Relaxed structures: Cu2ZnGeS4

In Cu2ZnGeS4, every Ge atom was replaced by Si or Ti. Each began in the structure of Cu2ZnGeS4, and the atoms and the lattice relaxed within its symmetry.

Cu2ZnGeS4 (I-4), relaxed in HSE06 (our DFT code):
{"group": "I-4", "cell": {"a": 5.355, "c": 10.558}, "sites": [["Cu", "2a", 0, 0, 0], ["Cu", "2d", 0, 0.5, 0.75], ["Ge", "2c", 0, 0.5, 0.25], ["S", "8g", 0.2396, 0.2554, 0.128], ["Zn", "2b", 0, 0, 0.5]]}

Cu2ZnGeS4 (I-4), relaxed in AM05 (VASP):
{"group": "I-4", "cell": {"a": 5.281, "c": 10.502}, "sites": [["Cu", "2a", 0, 0, 0], ["Cu", "2d", 0, 0.5, 0.75], ["Ge", "2c", 0, 0.5, 0.25], ["S", "8g", 0.2434, 0.2472, 0.1267], ["Zn", "2b", 0, 0, 0.5]]}

Cu2ZnGeS4 (I-4), relaxed in r2SCAN+D3(BJ) (our DFT code):
{"group": "I-4", "cell": {"a": 5.277, "c": 10.47}, "sites": [["Cu", "2a", 0, 0, 0], ["Cu", "2d", 0, 0.5, 0.75], ["Ge", "2c", 0, 0.5, 0.25], ["S", "8g", 0.2427, 0.2496, 0.127], ["Zn", "2b", 0, 0, 0.5]]}

Cu2ZnGeS4 (I-4), relaxed in HSE12s (our DFT code):
{"group": "I-4", "cell": {"a": 5.373, "c": 10.542}, "sites": [["Cu", "2a", 0, 0, 0], ["Cu", "2d", 0, 0.5, 0.75], ["Ge", "2c", 0, 0.5, 0.25], ["S", "8g", 0.2385, 0.2585, 0.1283], ["Zn", "2b", 0, 0, 0.5]]}

Cu2ZnGeS4 (I-4), relaxed in optB88-vdW (SIESTA):
{"group": "I-4", "cell": {"a": 5.38, "c": 10.7}, "sites": [["Cu", "2a", 0, 0, 0], ["Cu", "2d", 0, 0.5, 0.75], ["Ge", "2c", 0, 0.5, 0.25], ["S", "8g", 0.246, 0.7539, 0.8745], ["Zn", "2b", 0, 0, 0.5]]}

Cu2ZnSiS4 (I-4), relaxed in HSE06 (our DFT code):
{"group": "I-4", "cell": {"a": 5.315, "c": 10.381}, "sites": [["Cu", "2a", 0, 0, 0], ["Cu", "2d", 0, 0.5, 0.75], ["S", "8g", 0.2314, 0.2643, 0.1316], ["Si", "2c", 0, 0.5, 0.25], ["Zn", "2b", 0, 0, 0.5]]}

Cu2ZnSiS4 (I-4), relaxed in AM05 (VASP):
{"group": "I-4", "cell": {"a": 5.232, "c": 10.334}, "sites": [["Cu", "2a", 0, 0, 0], ["Cu", "2d", 0, 0.5, 0.75], ["S", "8g", 0.2345, 0.2568, 0.1306], ["Si", "2c", 0, 0.5, 0.25], ["Zn", "2b", 0, 0, 0.5]]}

Cu2ZnSiS4 (I-4), relaxed in r2SCAN+D3(BJ) (our DFT code):
{"group": "I-4", "cell": {"a": 5.232, "c": 10.3}, "sites": [["Cu", "2a", 0, 0, 0], ["Cu", "2d", 0, 0.5, 0.75], ["S", "8g", 0.2339, 0.2591, 0.1308], ["Si", "2c", 0, 0.5, 0.25], ["Zn", "2b", 0, 0, 0.5]]}

Cu2ZnSiS4 (I-4), relaxed in HSE12s (our DFT code):
{"group": "I-4", "cell": {"a": 5.335, "c": 10.365}, "sites": [["Cu", "2a", 0, 0, 0], ["Cu", "2d", 0, 0.5, 0.75], ["S", "8g", 0.2305, 0.2669, 0.1318], ["Si", "2c", 0, 0.5, 0.25], ["Zn", "2b", 0, 0, 0.5]]}

Cu2ZnTiS4 (I-4), relaxed in HSE06 (our DFT code):
{"group": "I-4", "cell": {"a": 5.371, "c": 10.673}, "sites": [["Cu", "2a", 0, 0, 0], ["Cu", "2d", 0, 0.5, 0.75], ["S", "8g", 0.2438, 0.253, 0.1271], ["Ti", "2c", 0, 0.5, 0.25], ["Zn", "2b", 0, 0, 0.5]]}

Cu2ZnTiS4 (I-4), relaxed in r2SCAN (our DFT code):
{"group": "I-4", "cell": {"a": 5.323, "c": 10.637}, "sites": [["Cu", "2a", 0, 0, 0], ["Cu", "2d", 0, 0.5, 0.75], ["S", "8g", 0.2466, 0.2474, 0.126], ["Ti", "2c", 0, 0.5, 0.25], ["Zn", "2b", 0, 0, 0.5]]}

Cu2ZnTiS4 (I-4), relaxed in AM05 (VASP):
{"group": "I-4", "cell": {"a": 5.29, "c": 10.581}, "sites": [["Cu", "2a", 0, 0, 0], ["Cu", "2d", 0, 0.5, 0.75], ["S", "8g", 0.2455, 0.7533, 0.874], ["Ti", "2c", 0, 0.5, 0.25], ["Zn", "2b", 0, 0, 0.5]]}

Cu2ZnTiS4 (I-4), relaxed in r2SCAN+D3(BJ) (our DFT code):
{"group": "I-4", "cell": {"a": 5.292, "c": 10.58}, "sites": [["Cu", "2a", 0, 0, 0], ["Cu", "2d", 0, 0.5, 0.75], ["S", "8g", 0.2467, 0.7529, 0.8742], ["Ti", "2c", 0, 0.5, 0.25], ["Zn", "2b", 0, 0, 0.5]]}

Cu2ZnTiS4 (I-4), relaxed in HSE12s (our DFT code):
{"group": "I-4", "cell": {"a": 5.393, "c": 10.667}, "sites": [["Cu", "2a", 0, 0, 0], ["Cu", "2d", 0, 0.5, 0.75], ["S", "8g", 0.2429, 0.2558, 0.1274], ["Ti", "2c", 0, 0.5, 0.25], ["Zn", "2b", 0, 0, 0.5]]}

Cu2ZnTiS4 (I-4), relaxed in optB88-vdW (SIESTA):
{"group": "I-4", "cell": {"a": 5.376, "c": 10.717}, "sites": [["Cu", "2a", 0, 0, 0], ["Cu", "2d", 0, 0.5, 0.75], ["S", "8g", 0.2455, 0.2491, 0.1265], ["Ti", "2c", 0, 0.5, 0.25], ["Zn", "2b", 0, 0, 0.5]]}

Cu2ZnSiS4 (I-4), held on the lattice of Cu2ZnGeS4, relaxed in HSE06 (our DFT code):
{"group": "I-4", "cell": {"a": 5.357, "c": 10.559}, "sites": [["Cu", "2a", 0, 0, 0], ["Cu", "2d", 0, 0.5, 0.75], ["S", "8g", 0.2306, 0.2659, 0.132], ["Si", "2c", 0, 0.5, 0.25], ["Zn", "2b", 0, 0, 0.5]]}

Cu2ZnSiS4 (I-4), held on the lattice of Cu2ZnGeS4, relaxed in PBEsol (our DFT code):
{"group": "I-4", "cell": {"a": 5.267, "c": 10.483}, "sites": [["Cu", "2a", 0, 0, 0], ["Cu", "2d", 0, 0.5, 0.75], ["S", "8g", 0.2343, 0.2568, 0.1307], ["Si", "2c", 0, 0.5, 0.25], ["Zn", "2b", 0, 0, 0.5]]}

Cu2ZnSiS4 (I-4), held on the lattice of Cu2ZnGeS4, relaxed in r2SCAN (our DFT code):
{"group": "I-4", "cell": {"a": 5.307, "c": 10.526}, "sites": [["Cu", "2a", 0, 0, 0], ["Cu", "2d", 0, 0.5, 0.75], ["S", "8g", 0.2325, 0.2611, 0.1313], ["Si", "2c", 0, 0.5, 0.25], ["Zn", "2b", 0, 0, 0.5]]}

Cu2ZnSiS4 (I-4), held on the lattice of Cu2ZnGeS4, relaxed in AM05 (VASP):
{"group": "I-4", "cell": {"a": 5.281, "c": 10.501}, "sites": [["Cu", "2a", 0, 0, 0], ["Cu", "2d", 0, 0.5, 0.75], ["S", "8g", 0.2337, 0.2578, 0.131], ["Si", "2c", 0, 0.5, 0.25], ["Zn", "2b", 0, 0, 0.5]]}

Cu2ZnSiS4 (I-4), held on the lattice of Cu2ZnGeS4, relaxed in r2SCAN+D3(BJ) (our DFT code):
{"group": "I-4", "cell": {"a": 5.277, "c": 10.47}, "sites": [["Cu", "2a", 0, 0, 0], ["Cu", "2d", 0, 0.5, 0.75], ["S", "8g", 0.2331, 0.2603, 0.1311], ["Si", "2c", 0, 0.5, 0.25], ["Zn", "2b", 0, 0, 0.5]]}

Cu2ZnSiS4 (I-4), held on the lattice of Cu2ZnGeS4, relaxed in HSE12s (our DFT code):
{"group": "I-4", "cell": {"a": 5.374, "c": 10.543}, "sites": [["Cu", "2a", 0, 0, 0], ["Cu", "2d", 0, 0.5, 0.75], ["S", "8g", 0.2297, 0.2687, 0.1322], ["Si", "2c", 0, 0.5, 0.25], ["Zn", "2b", 0, 0, 0.5]]}
